Relaxed surfaces of AgMn2GaTe4 (C2)

Miller indices refer to the conventional cell with roughly a = 6.2 Å, b = 6.1 Å, c = 12.2 Å, beta = 91.3°. A slab's termination, or an adsorbate's site, needn't be the most stable one. Unless it was free, the lattice is the bulk crystal's, which may come from another functional.

A (001) slab (1 Ag, 1 Ga, 2 Mn and 4 Te atoms), relaxed in r2SCAN+rVV10 with the first 2 atoms held:
8
Lattice="4.355 0 0 -0.0804 4.3543 0 0 0 23.7636" pbc="T T F"
Te 3.911 2.001 10.465
Te 1.824 4.154 13.145
Te 1.69 4.178 7.197
Mn 1.733 2.001 8.831
Mn 3.867 4.178 8.831
Ag 4.174 0.301 14.848
Ga 1.641 2.153 14.858
Te 3.638 2.369 16.567

A (10-2) slab (5 Ag, 5 Ga, 10 Mn and 20 Te atoms), relaxed in r2SCAN+rVV10 with the first 8 atoms held:
40
Lattice="6.1019 0 0 0 17.0686 0 0 0 23.7979" pbc="T T F"
Te 4.242 6.512 11.586
Te 4.168 15.194 11.84
Ag 0.079 4.404 11.899
Ga 2.679 4.404 11.899
Mn 2.644 12.939 11.899
Mn 5.69 12.939 11.899
Te 4.168 10.684 11.958
Te 4.242 2.297 12.212
Te 3.695 14.636 7.091
Te 4.406 2.015 7.154
Te 4.224 6.251 7.17
Te 4.172 10.637 7.477
Mn 2.803 8.277 7.847
Mn 5.6 8.319 7.806
Ga 3.223 16.904 7.946
Ag 5.673 15.39 8.704
Ga 6.04 2.18 9.255
Te 1.263 4.408 9.369
Ag 3.561 2.822 9.63
Te 1.109 12.968 9.64
Mn 2.644 10.725 9.705
Mn 5.693 10.724 9.718
Te 1.32 0.051 9.826
Te 1.125 8.479 9.929
Te 1.125 0.33 13.869
Te 1.32 8.758 13.972
Mn 2.644 15.152 14.093
Mn 5.693 15.154 14.08
Ag 3.561 5.987 14.168
Te 1.109 12.91 14.158
Te 1.263 4.401 14.428
Ga 6.04 6.629 14.543
Ag 5.673 10.488 15.094
Ga 3.223 8.974 15.852
Mn 2.803 0.532 15.951
Mn 5.6 0.49 15.992
Te 4.172 15.241 16.321
Te 4.224 2.557 16.628
Te 4.406 6.794 16.644
Te 3.695 11.241 16.707

A (110) slab (3 Ag, 3 Ga, 6 Mn and 12 Te atoms, net moment 0.1 μB), relaxed in r2SCAN+rVV10 with the first 8 atoms held:
24
Lattice="4.355 0 0 0.2397 12.0457 0 0 0 25.6109" pbc="T T F"
Te 1.983 1.547 11.553
Mn 4.026 5.858 11.662
Te 1.849 7.491 11.698
Ag 4.489 11.874 12.012
Te 3.99 4.184 13.807
Mn 1.811 5.816 13.842
Ga 1.956 11.838 13.867
Te 3.959 10.125 14.057
Te 2.042 1.595 7.186
Te 1.864 7.313 7.244
Mn 4.041 5.881 7.519
Ag 4.244 0.108 7.705
Ga 2.148 12.04 9.362
Mn 1.866 5.83 9.495
Te 4.046 4.164 9.585
Te 4.099 10.254 9.639
Te 2.263 1.674 15.648
Mn 3.712 5.464 16.14
Te 1.553 6.957 16.342
Ag 0.514 11.55 16.262
Mn 1.476 4.059 16.877
Ga 3.041 1.147 18.15
Te 3.647 3.791 18.514
Te 1.092 11.849 18.983

A (11-3) slab (4 Ag, 4 Ga, 8 Mn and 16 Te atoms), relaxed in r2SCAN+rVV10 with the first 16 atoms held:
32
Lattice="4.355 0 0 -0.0014 17.5952 0 0 0 29.155" pbc="T T F"
Te 1.689 0.045 11.827
Ag 4.25 6.39 11.763
Te 3.909 13.815 12.714
Ga 1.716 7.743 13.033
Mn 3.865 16.52 13.014
Te 1.903 10.376 13.161
Te 3.719 6.736 14.433
Mn 1.652 0.514 14.506
Ag 4.169 9.565 14.744
Te 1.609 3.219 14.807
Te 3.829 16.99 15.695
Mn 3.786 2.099 15.994
Ga 1.636 10.917 16.014
Te 1.823 13.55 16.141
Te 3.639 9.91 17.413
Mn 1.572 3.689 17.487
Te 1.938 4.528 7.238
Ag 4.139 3.603 8.522
Ga 1.828 4.791 9.888
Te 1.998 7.436 10.31
Te 3.829 3.593 11.253
Mn 1.725 14.965 11.847
Te 1.562 6.404 17.752
Ag 4.045 12.606 17.788
Te 3.751 2.589 18.691
Ga 1.822 14.064 18.745
Mn 3.74 5.302 18.948
Te 3.995 14.328 20.134
Mn 1.557 7.038 20.399
Te 1.553 9.755 20.759
Te 3.735 5.885 21.618
Mn 3.732 8.562 21.572

A (11-3) slab (4 Ag, 4 Ga, 8 Mn and 16 Te atoms), relaxed in r2SCAN+rVV10 with the first 16 atoms held:
32
Lattice="4.355 0 0 -0.0014 17.5952 0 0 0 29.155" pbc="T T F"
Te 1.689 0.045 11.827
Ag 4.25 6.39 11.763
Te 3.909 13.815 12.714
Ga 1.716 7.743 13.033
Mn 3.865 16.52 13.014
Te 1.903 10.376 13.161
Te 3.719 6.736 14.433
Mn 1.652 0.514 14.506
Ag 4.169 9.565 14.744
Te 1.609 3.219 14.807
Te 3.829 16.99 15.695
Mn 3.786 2.099 15.994
Ga 1.636 10.917 16.014
Te 1.823 13.55 16.141
Te 3.639 9.91 17.413
Mn 1.572 3.689 17.487
Te 2.094 4.561 7.224
Ag 4.307 3.7 8.568
Ga 1.932 4.84 9.855
Te 1.986 7.476 10.319
Te 3.791 3.611 11.264
Mn 1.725 14.967 11.846
Te 1.561 6.406 17.754
Ag 4.045 12.598 17.797
Te 3.751 2.591 18.694
Ga 1.818 14.057 18.73
Mn 3.739 5.303 18.951
Te 3.988 14.331 20.143
Mn 1.556 7.04 20.399
Te 1.553 9.761 20.76
Te 3.735 5.891 21.621
Mn 3.731 8.566 21.571
